Relaxed structures: Ia-3 La2O3(110) on P42/mnm SnO2(100)

1 cell of La2O3(110) on 6 of SnO2(100), with [1-11] along [001]; the film is strained by +2.7% and −2.1% in the plane and −0.2% along its normal. The learned potential PET-MAD placed the film on the substrate, for up to three pairs of terminations. DFT then relaxed up to 6 Å on each side of the interface, with the rest of the substrate held and the rest of the film rigid, and the same atoms of each slab alone.

The interface (40 La, 156 O and 48 Sn atoms), relaxed in r2SCAN+rVV10:
244
Lattice="-9.6145 0 0 -3.2048 -9.5039 0 0 0 53.76" pbc="T T F"
O -9.615 -7.779 7.438
O -6.41 -7.779 7.438
O -3.206 -7.779 7.438
O -9.615 -3.027 7.438
O -6.41 -3.027 7.438
O -3.206 -3.027 7.438
Sn -11.218 -7.183 8.473
Sn -8.013 -7.183 8.473
Sn -4.808 -7.183 8.473
Sn -8.013 -2.431 8.473
Sn -4.808 -2.431 8.473
Sn -1.603 -2.431 8.473
O -9.614 -6.079 9.332
O -6.41 -6.079 9.332
O -3.205 -6.079 9.332
O -9.614 -1.327 9.332
O -6.41 -1.327 9.332
O -3.205 -1.327 9.332
O -11.218 -8.531 9.99
O -8.013 -8.531 9.99
O -4.809 -8.531 9.99
O -8.013 -3.779 9.99
O -4.809 -3.779 9.99
O -1.604 -3.779 9.99
Sn -9.616 -9.499 10.874
Sn -6.411 -9.499 10.874
Sn -3.206 -9.499 10.874
Sn -9.616 -4.747 10.874
Sn -6.411 -4.747 10.874
Sn -3.206 -4.747 10.874
O -11.218 -5.681 11.782
O -8.013 -5.681 11.782
O -4.809 -5.681 11.782
O -8.013 -0.93 11.782
O -4.809 -0.93 11.782
O -1.604 -0.93 11.782
O -9.614 -8.053 12.333
O -6.41 -8.053 12.333
O -3.205 -8.053 12.333
O -9.614 -3.301 12.333
O -6.41 -3.301 12.333
O -3.205 -3.301 12.333
Sn -11.217 -7.128 13.246
Sn -8.012 -7.128 13.246
Sn -4.807 -7.128 13.246
Sn -8.012 -2.376 13.246
Sn -4.807 -2.376 13.246
Sn -1.602 -2.376 13.246
O -9.614 -6.204 14.17
O -6.41 -6.204 14.17
O -3.205 -6.204 14.17
O -9.614 -1.452 14.17
O -6.41 -1.452 14.17
O -3.205 -1.452 14.17
O -11.217 -8.58 14.699
O -8.012 -8.58 14.699
O -4.807 -8.58 14.699
O -8.012 -3.828 14.699
O -4.807 -3.828 14.699
O -1.602 -3.828 14.699
Sn -9.614 -4.752 15.622
Sn -6.41 -4.752 15.622
Sn -3.205 -4.752 15.622
Sn -6.41 0 15.622
Sn -3.205 0 15.622
Sn 0 0 15.622
O -11.217 -5.676 16.546
O -8.012 -5.676 16.546
O -4.807 -5.676 16.546
O -8.012 -0.923 16.546
O -4.807 -0.923 16.546
O -1.602 -0.923 16.546
O -9.614 -8.052 17.075
O -6.41 -8.052 17.075
O -3.205 -8.052 17.075
O -9.614 -3.3 17.075
O -6.41 -3.3 17.075
O -3.205 -3.3 17.075
Sn -11.217 -7.128 17.998
Sn -8.012 -7.128 17.998
Sn -4.807 -7.128 17.998
Sn -8.012 -2.376 17.998
Sn -4.807 -2.376 17.998
Sn -1.602 -2.376 17.998
O -9.614 -6.204 18.922
O -6.41 -6.204 18.922
O -3.205 -6.204 18.922
O -9.614 -1.452 18.922
O -6.41 -1.452 18.922
O -3.205 -1.452 18.922
O -11.217 -8.58 19.451
O -8.012 -8.58 19.451
O -4.807 -8.58 19.451
O -8.012 -3.828 19.451
O -4.807 -3.828 19.451
O -1.602 -3.828 19.451
Sn -9.614 -4.752 20.374
Sn -6.41 -4.752 20.374
Sn -3.205 -4.752 20.374
Sn -6.41 0 20.374
Sn -3.205 0 20.374
Sn 0 0 20.374
O -11.22 -5.694 21.246
O -8.005 -5.67 21.285
O -4.812 -5.666 21.296
O -8.021 -0.932 21.303
O -4.803 -0.948 21.292
O -1.603 -0.939 21.262
O -9.586 -8.075 21.839
O -3.25 -8.062 21.84
O -9.61 -3.324 21.845
O -6.416 -3.323 21.848
O -3.217 -3.33 21.848
O -6.393 -8.049 21.871
Sn -11.233 -7.161 22.671
Sn -1.605 -2.367 22.692
Sn -7.975 -7.072 22.768
Sn -4.821 -7.048 22.811
Sn -8.009 -2.405 22.772
Sn -4.825 -2.413 22.772
O -9.66 -6.156 23.514
O -3.152 -6.125 23.603
O -9.626 -1.412 23.629
O -6.424 -1.394 23.609
O -3.2 -1.408 23.584
O -6.403 -6.115 23.756
O -1.603 -3.689 24.222
O -4.79 -8.467 24.286
O -11.237 -8.434 24.281
O -8.027 -8.446 24.273
O -8.026 -3.695 24.354
O -4.818 -3.678 24.388
Sn -9.621 -4.812 24.964
Sn -3.231 -0.047 25.032
Sn -3.19 -4.727 25.091
Sn -9.608 -0.083 25.129
Sn -6.425 -0.026 25.082
Sn -6.397 -4.816 25.552
O -8.206 -5.759 25.99
O -4.581 -5.655 26.137
O -4.824 -0.763 26.051
O -1.647 -0.675 26.132
O -11.176 -5.293 26.198
O -7.987 -0.624 26.192
O -6.677 -3.863 27.259
La -2.933 -7.035 28.093
O -3.281 -2.406 28.226
La -8.987 -5.048 28.35
La -5.518 -1.973 28.41
O -5.274 -7.26 28.511
La -2.379 -0.117 28.524
O -3.165 -9.176 28.712
O -10.277 -6.832 28.659
O -7.821 -9.333 28.765
O -9.808 -3.5 29.842
O -3.216 -5.785 30.016
La -5.637 -5.682 30.063
La -9.121 -8.218 30.231
O -8.007 -5.862 30.222
La -2.616 -3.412 30.208
O -6.844 -0.943 30.199
O -5.07 -3.331 30.406
La -9.148 -1.179 30.488
O -1.993 -1.105 30.63
La -9.172 -4.729 32.048
O -7.97 -9.344 32.146
O -5.252 -6.779 32.093
O -10.042 -7.053 32.226
La -2.757 -6.708 32.243
La -5.934 -1.938 32.243
O -3.118 -9.114 32.352
O -1.85 -4.357 32.389
O -8.265 -2.507 32.431
La -5.617 -9.195 32.508
La -8.842 -8.028 34.036
O -5.085 -3.451 33.961
O -8.189 -5.577 34.061
O -1.796 -1.345 34.143
La -5.797 -5.796 34.26
La -9.005 -1.045 34.258
O -6.603 -0.736 34.376
O -3.405 -6.011 34.455
La -2.754 -3.56 34.482
O -6.514 -8.138 34.559
La -5.992 -2.395 36.029
O -3.329 -9.094 36.082
O -9.739 -7.227 36.124
O -8.459 -2.465 36.195
La -2.459 -0.148 36.247
La -8.838 -4.893 36.27
O -1.557 -4.486 36.334
O -6.363 -4.779 36.418
O -3.646 -2.248 36.405
La -2.449 -6.853 36.491
O -6.6 -8.238 37.952
O -6.357 -1.06 38.025
La -8.822 -0.896 38.015
O -3.636 -5.649 38.195
La -9.002 -8.173 38.256
La -2.594 -3.414 38.257
O -1.549 -1.182 38.319
La -5.98 -5.943 38.497
O -8.441 -5.782 38.49
O -11.402 -8.103 38.561
La -5.944 -9.485 40.024
O -11.157 -4.584 40.108
O -8.439 -2.062 40.096
O -3.63 -2.348 40.179
La -5.963 -1.948 40.244
La -2.728 -6.685 40.266
O -6.341 -4.379 40.319
O -8.268 -9.107 40.389
O -5.06 -7.247 40.428
La -8.809 -4.443 40.483
O -11.47 -8.199 41.936
La -2.437 -3.27 42.023
O -1.767 -0.827 42.028
O -8.215 -6.098 42.154
La -5.804 -5.782 42.228
La -9.002 -1.06 42.237
O -3.398 -5.47 42.323
La -9.169 -8.31 42.428
O -9.705 -3.405 42.532
O -6.602 -1.25 42.458
La -2.799 -7.097 44.005
O -5.229 -7.179 44.131
O -6.521 -4.345 44.102
O -3.386 -2.418 44.066
La -2.448 -0.087 44.228
La -8.852 -4.88 44.313
O -8.012 -9.19 44.396
O -10.036 -7.041 44.433
O -9.598 -0.038 44.38
La -5.748 -2.05 44.62
O -9.748 -3.257 45.741
O -3.124 -5.632 45.758
La -5.565 -5.537 45.915
La -9.002 -8.117 46.114
La -2.639 -3.342 46.057
O -7.804 -6.21 46.179
O -7.009 -0.649 46.152
O -1.986 -1.012 46.317
O -4.934 -3.377 46.374
La -9.287 -1.159 46.351

The strained slab of Ia-3 La2O3(110) alone (40 La and 60 O atoms), relaxed in r2SCAN+rVV10:
100
Lattice="-9.6145 0 0 -3.2048 -9.5039 0 0 0 32" pbc="T T F"
La -2.844 -7.215 6.905
O -3.266 -2.429 6.94
O -6.737 -4.155 6.97
O -5.159 -7.31 7.132
La -8.851 -4.916 7.098
La -2.415 -0.172 7.129
O -10.177 -6.824 7.162
O -12.737 -9.361 7.323
La -5.543 -2.118 7.3
O -7.834 -9.389 7.354
O -9.785 -3.499 8.612
O -3.167 -5.823 8.723
La -5.649 -5.637 8.657
La -9.069 -8.2 8.886
O -6.834 -0.933 8.947
O -8.02 -5.93 8.972
La -2.577 -3.421 8.954
La -9.151 -1.2 9.243
O -4.956 -3.297 9.255
O -2.008 -1.04 9.261
O -7.97 -9.31 10.838
O -5.263 -6.768 10.805
La -9.16 -4.76 10.776
O -10.057 -7.078 10.91
La -2.782 -6.695 10.972
La -5.934 -1.911 11.008
O -3.132 -9.114 11.056
O -1.838 -4.356 11.121
La -5.625 -9.161 11.204
O -8.269 -2.51 11.172
O -5.098 -3.445 12.68
La -8.855 -8.022 12.755
O -8.202 -5.571 12.78
O -1.809 -1.339 12.862
La -5.81 -5.789 12.979
La -9.018 -1.039 12.977
O -6.616 -0.73 13.094
O -3.418 -6.005 13.173
La -2.766 -3.554 13.201
O -6.527 -8.131 13.278
La -6.005 -2.388 14.748
O -3.342 -9.088 14.8
O -9.752 -7.221 14.843
O -8.472 -2.459 14.914
La -8.851 -4.887 14.988
La -2.472 -0.141 14.966
O -6.376 -4.773 15.137
O -1.569 -4.48 15.053
O -3.659 -2.242 15.123
La -2.462 -6.847 15.21
O -6.613 -8.232 16.671
O -6.37 -1.054 16.744
La -8.835 -0.89 16.734
O -3.649 -5.643 16.914
La -9.015 -8.166 16.974
La -2.607 -3.408 16.976
O -1.562 -1.176 17.038
La -5.993 -5.937 17.216
O -8.454 -5.776 17.209
O -11.415 -8.097 17.28
La -5.957 -9.479 18.742
O -1.555 -4.578 18.827
O -8.452 -2.056 18.815
O -3.643 -2.342 18.898
La -2.741 -6.679 18.985
O -6.354 -4.373 19.038
La -5.976 -1.942 18.963
O -8.281 -9.101 19.107
O -5.073 -7.241 19.147
La -8.822 -4.437 19.202
O -11.482 -8.193 20.655
La -2.45 -3.264 20.741
O -1.78 -0.821 20.747
O -8.228 -6.092 20.873
La -5.817 -5.776 20.947
O -3.411 -5.464 21.041
La -9.014 -1.054 20.956
La -9.182 -8.303 21.147
O -6.615 -1.244 21.177
O -9.718 -3.399 21.251
La -2.812 -7.091 22.724
O -5.242 -7.173 22.85
O -6.534 -4.339 22.821
O -3.399 -2.411 22.785
La -2.461 -0.08 22.947
La -8.864 -4.874 23.031
O -8.025 -9.184 23.115
O -9.611 -0.032 23.099
O -10.049 -7.035 23.152
La -5.761 -2.044 23.339
O -3.137 -5.626 24.477
O -9.76 -3.251 24.459
La -5.578 -5.53 24.634
La -9.015 -8.111 24.833
La -2.651 -3.335 24.776
O -7.817 -6.204 24.898
O -7.022 -0.642 24.87
O -1.999 -1.006 25.036
O -4.947 -3.37 25.093
La -9.3 -1.153 25.069

The interface (40 La, 156 O and 48 Sn atoms), relaxed in r2SCAN+rVV10:
244
Lattice="-9.6145 0 0 -3.2048 -9.5039 0 0 0 53.76" pbc="T T F"
O -9.615 -7.779 7.356
O -6.41 -7.779 7.356
O -3.206 -7.779 7.356
O -9.615 -3.027 7.356
O -6.41 -3.027 7.356
O -3.206 -3.027 7.356
Sn -11.218 -7.183 8.391
Sn -8.013 -7.183 8.391
Sn -4.808 -7.183 8.391
Sn -8.013 -2.431 8.391
Sn -4.808 -2.431 8.391
Sn -1.603 -2.431 8.391
O -9.614 -6.079 9.25
O -6.41 -6.079 9.25
O -3.205 -6.079 9.25
O -9.614 -1.327 9.25
O -6.41 -1.327 9.25
O -3.205 -1.327 9.25
O -11.218 -8.531 9.908
O -8.013 -8.531 9.908
O -4.809 -8.531 9.908
O -8.013 -3.779 9.908
O -4.809 -3.779 9.908
O -1.604 -3.779 9.908
Sn -9.616 -9.499 10.792
Sn -6.411 -9.499 10.792
Sn -3.206 -9.499 10.792
Sn -9.616 -4.747 10.792
Sn -6.411 -4.747 10.792
Sn -3.206 -4.747 10.792
O -11.218 -5.681 11.7
O -8.013 -5.681 11.7
O -4.809 -5.681 11.7
O -8.013 -0.93 11.7
O -4.809 -0.93 11.7
O -1.604 -0.93 11.7
O -9.614 -8.053 12.252
O -6.41 -8.053 12.252
O -3.205 -8.053 12.252
O -9.614 -3.301 12.252
O -6.41 -3.301 12.252
O -3.205 -3.301 12.252
Sn -11.217 -7.128 13.164
Sn -8.012 -7.128 13.164
Sn -4.807 -7.128 13.164
Sn -8.012 -2.376 13.164
Sn -4.807 -2.376 13.164
Sn -1.602 -2.376 13.164
O -9.614 -6.204 14.088
O -6.41 -6.204 14.088
O -3.205 -6.204 14.088
O -9.614 -1.452 14.088
O -6.41 -1.452 14.088
O -3.205 -1.452 14.088
O -11.217 -8.58 14.617
O -8.012 -8.58 14.617
O -4.807 -8.58 14.617
O -8.012 -3.828 14.617
O -4.807 -3.828 14.617
O -1.602 -3.828 14.617
Sn -9.614 -4.752 15.54
Sn -6.41 -4.752 15.54
Sn -3.205 -4.752 15.54
Sn -6.41 0 15.54
Sn -3.205 0 15.54
Sn 0 0 15.54
O -11.217 -5.676 16.464
O -8.012 -5.676 16.464
O -4.807 -5.676 16.464
O -8.012 -0.923 16.464
O -4.807 -0.923 16.464
O -1.602 -0.923 16.464
O -9.614 -8.052 16.993
O -6.41 -8.052 16.993
O -3.205 -8.052 16.993
O -9.614 -3.3 16.993
O -6.41 -3.3 16.993
O -3.205 -3.3 16.993
Sn -11.217 -7.128 17.916
Sn -8.012 -7.128 17.916
Sn -4.807 -7.128 17.916
Sn -8.012 -2.376 17.916
Sn -4.807 -2.376 17.916
Sn -1.602 -2.376 17.916
O -9.614 -6.204 18.84
O -6.41 -6.204 18.84
O -3.205 -6.204 18.84
O -9.614 -1.452 18.84
O -6.41 -1.452 18.84
O -3.205 -1.452 18.84
O -11.217 -8.58 19.369
O -8.012 -8.58 19.369
O -4.807 -8.58 19.369
O -8.012 -3.828 19.369
O -4.807 -3.828 19.369
O -1.602 -3.828 19.369
Sn -9.614 -4.752 20.292
Sn -6.41 -4.752 20.292
Sn -3.205 -4.752 20.292
Sn -6.41 0 20.292
Sn -3.205 0 20.292
Sn 0 0 20.292
O -11.223 -5.671 21.201
O -8.008 -5.697 21.168
O -4.806 -5.672 21.192
O -8.011 -0.934 21.206
O -4.814 -0.921 21.232
O -1.596 -0.948 21.204
O -9.65 -8.063 21.741
O -6.375 -8.077 21.761
O -3.205 -8.06 21.782
O -9.598 -3.324 21.767
O -6.416 -3.304 21.766
O -3.217 -3.312 21.756
Sn -8.018 -7.168 22.592
Sn -11.241 -7.077 22.695
Sn -4.777 -7.058 22.679
Sn -8.001 -2.366 22.672
Sn -4.818 -2.382 22.698
Sn -1.604 -2.421 22.662
O -9.581 -6.155 23.463
O -6.445 -6.166 23.474
O -9.613 -1.408 23.531
O -3.193 -1.411 23.531
O -3.203 -6.114 23.627
O -6.428 -1.392 23.632
O -11.19 -8.474 24.197
O -8.03 -8.448 24.194
O -4.819 -8.426 24.199
O -8.025 -3.704 24.223
O -4.84 -3.712 24.214
O -1.563 -3.715 24.241
Sn -0.009 -0.015 24.947
Sn -9.627 -4.87 24.998
Sn -6.427 -4.846 24.968
Sn -3.216 -0.026 24.97
Sn -6.394 -0.02 25.153
Sn -3.175 -4.694 25.339
O -11.109 -5.704 26.002
O -8.027 -5.538 26.013
O -4.919 -5.525 26.036
O -1.597 -0.705 25.987
O -4.739 -0.654 26.109
O -8.094 -0.541 26.176
O -3.168 -3.555 26.947
La -2.327 -1.729 28.236
O -9.469 -8.333 28.318
O -6.024 -6.348 28.367
La -5.271 -4.115 28.387
La -11.669 -8.855 28.518
La -8.24 -6.3 28.558
O -7.492 -3.872 28.685
O -4.382 -9.299 28.853
O -4.344 -1.942 29.145
La -5.078 -7.47 30.128
O -1.345 -2.789 30.087
O -7.761 -0.748 30.16
O -2.543 -7.398 30.315
La -5.412 -0.207 30.286
O -7.436 -7.645 30.501
O -9.461 -5.377 30.47
O -4.521 -5.018 30.456
La -2.144 -5.011 30.507
La -8.579 -3.058 30.542
O -4.456 -1.608 32.13
La -11.85 -9.003 32.16
O -4.691 -8.815 32.178
O -7.379 -4.224 32.296
La -2.074 -1.649 32.305
O -9.512 -8.696 32.413
La -8.435 -6.478 32.362
O -2.558 -4.093 32.591
La -5.067 -3.884 32.588
O -9.291 -1.784 32.64
La -5.101 -0.387 34.129
O -12.22 -7.81 34.202
O -9.502 -5.288 34.213
La -5.082 -7.924 34.349
O -7.414 -7.524 34.285
O -4.704 -5.493 34.425
La -8.316 -3.187 34.371
O -5.985 -2.625 34.533
O -2.777 -0.765 34.494
La -2.236 -5.429 34.588
La -8.612 -6.596 36.137
O -9.165 -1.669 36.062
O -9.265 -9.047 36.163
O -2.839 -3.775 36.244
La -11.657 -8.829 36.361
La -5.244 -4.075 36.359
O -7.646 -4.384 36.477
O -4.434 -8.613 36.556
La -1.881 -1.56 36.583
O -10.941 -6.487 36.66
La -8.257 -2.726 38.13
O -7.715 -7.397 38.226
O -4.511 -5.53 38.183
La -2.176 -4.972 38.348
O -5.79 -2.655 38.297
O -3.078 -0.634 38.435
La -5.412 -0.227 38.371
O -0.989 -2.872 38.506
O -7.886 -0.341 38.52
La -5.391 -7.771 38.592
O -10.854 -6.386 40.053
La -5.428 -4.224 40.116
O -7.892 -4.06 40.126
O -4.204 -8.975 40.296
La -8.452 -6.452 40.357
O -3.086 -3.938 40.42
La -2.041 -1.706 40.358
O -9.014 -8.842 40.591
La -11.474 -8.681 40.599
O -6.052 -6.521 40.663
La -1.894 -5.161 42.119
O -5.814 -3.028 42.175
O -3.109 -0.528 42.186
La -5.1 -7.927 42.345
La -8.292 -3.171 42.313
O -0.997 -2.773 42.254
O -7.908 -0.76 42.378
O -2.777 -7.4 42.505
O -9.179 -5.549 42.508
La -5.453 -0.68 42.522
O -5.929 -6.383 44.066
O -2.857 -4.246 44.095
La -2.171 -1.803 44.112
O -9.257 -8.593 44.279
O -4.49 -9.092 44.445
La -11.711 -8.872 44.41
La -5.247 -4.044 44.358
O -7.659 -3.844 44.533
La -8.32 -6.332 44.65
O -4.52 -1.684 44.709
O -2.624 -7.192 45.886
La -5.042 -7.318 46.026
O -1.163 -2.655 46.046
O -7.585 -0.948 46.11
La -2.215 -4.965 46.203
La -5.395 -0.213 46.197
O -7.293 -7.889 46.336
O -9.471 -5.24 46.3
O -4.631 -5.033 46.384
La -8.646 -3.05 46.432

The strained slab of Ia-3 La2O3(110) alone (40 La and 60 O atoms), relaxed in r2SCAN+rVV10:
100
Lattice="-9.6145 0 0 -3.2048 -9.5039 0 0 0 32" pbc="T T F"
O -5.972 -6.346 6.859
O -2.812 -4.25 6.931
La -2.232 -1.98 6.971
O -9.486 -8.267 7.085
La -5.218 -4.172 7.135
La -11.644 -8.876 7.159
O -4.332 -9.405 7.269
La -8.219 -6.292 7.315
O -7.527 -3.933 7.391
O -4.355 -1.803 7.507
La -5.064 -7.568 8.664
O -7.738 -0.766 8.797
O -2.588 -7.491 8.878
O -1.322 -2.687 8.918
La -5.391 -0.204 8.931
La -2.195 -5.029 9.046
O -7.403 -7.607 9.123
O -9.466 -5.386 9.149
O -4.652 -5.131 9.189
La -8.573 -3.065 9.256
O -4.456 -1.619 10.731
La -11.854 -9 10.81
O -4.695 -8.815 10.792
La -8.436 -6.47 11.037
O -7.403 -4.231 10.988
La -2.061 -1.698 11.034
O -9.5 -8.695 11.06
O -2.605 -4.09 11.273
La -5.06 -3.923 11.27
O -9.249 -1.75 11.337
La -5.108 -0.393 12.792
O -12.227 -7.816 12.864
O -7.421 -7.53 12.947
O -9.509 -5.294 12.876
La -5.089 -7.93 13.012
La -8.323 -3.193 13.034
O -4.711 -5.499 13.088
O -5.992 -2.631 13.196
O -2.784 -0.771 13.157
La -2.242 -5.435 13.251
O -9.172 -1.675 14.725
O -9.272 -9.053 14.825
La -8.619 -6.602 14.8
O -2.846 -3.781 14.907
La -11.664 -8.834 15.024
La -5.251 -4.081 15.022
O -7.653 -4.39 15.139
O -4.441 -8.619 15.218
La -1.888 -1.566 15.246
O -10.948 -6.492 15.323
O -4.517 -5.536 16.846
La -8.264 -2.732 16.793
O -7.722 -7.403 16.888
La -2.183 -4.978 17.011
O -5.798 -2.661 16.959
La -5.419 -0.233 17.034
O -3.085 -0.64 17.098
O -0.996 -2.878 17.169
O -7.893 -0.347 17.182
La -5.398 -7.777 17.255
O -10.861 -6.392 18.716
La -5.435 -4.23 18.779
O -7.899 -4.066 18.789
O -4.211 -8.981 18.959
La -8.459 -6.457 19.02
La -2.048 -1.712 19.021
O -3.093 -3.944 19.083
O -9.021 -8.848 19.254
La -11.481 -8.687 19.261
O -6.059 -6.527 19.325
La -1.901 -5.166 20.782
O -5.82 -3.034 20.838
O -3.116 -0.534 20.848
O -1.004 -2.779 20.916
La -5.107 -7.933 21.008
La -8.299 -3.177 20.976
O -7.915 -0.766 21.041
O -2.784 -7.406 21.167
O -9.186 -5.555 21.171
La -5.46 -0.686 21.185
O -5.936 -6.389 22.728
O -2.864 -4.252 22.758
La -2.178 -1.808 22.775
O -9.264 -8.599 22.942
La -5.254 -4.05 23.021
O -4.497 -9.098 23.108
La -11.718 -8.878 23.073
O -7.666 -3.85 23.196
La -8.327 -6.338 23.313
O -4.527 -1.69 23.372
O -2.631 -7.198 24.549
La -5.049 -7.324 24.689
O -1.169 -2.66 24.709
O -7.592 -0.954 24.773
La -2.222 -4.971 24.866
La -5.402 -0.219 24.86
O -7.3 -7.895 24.998
O -9.478 -5.246 24.963
O -4.638 -5.039 25.047
La -8.653 -3.056 25.095
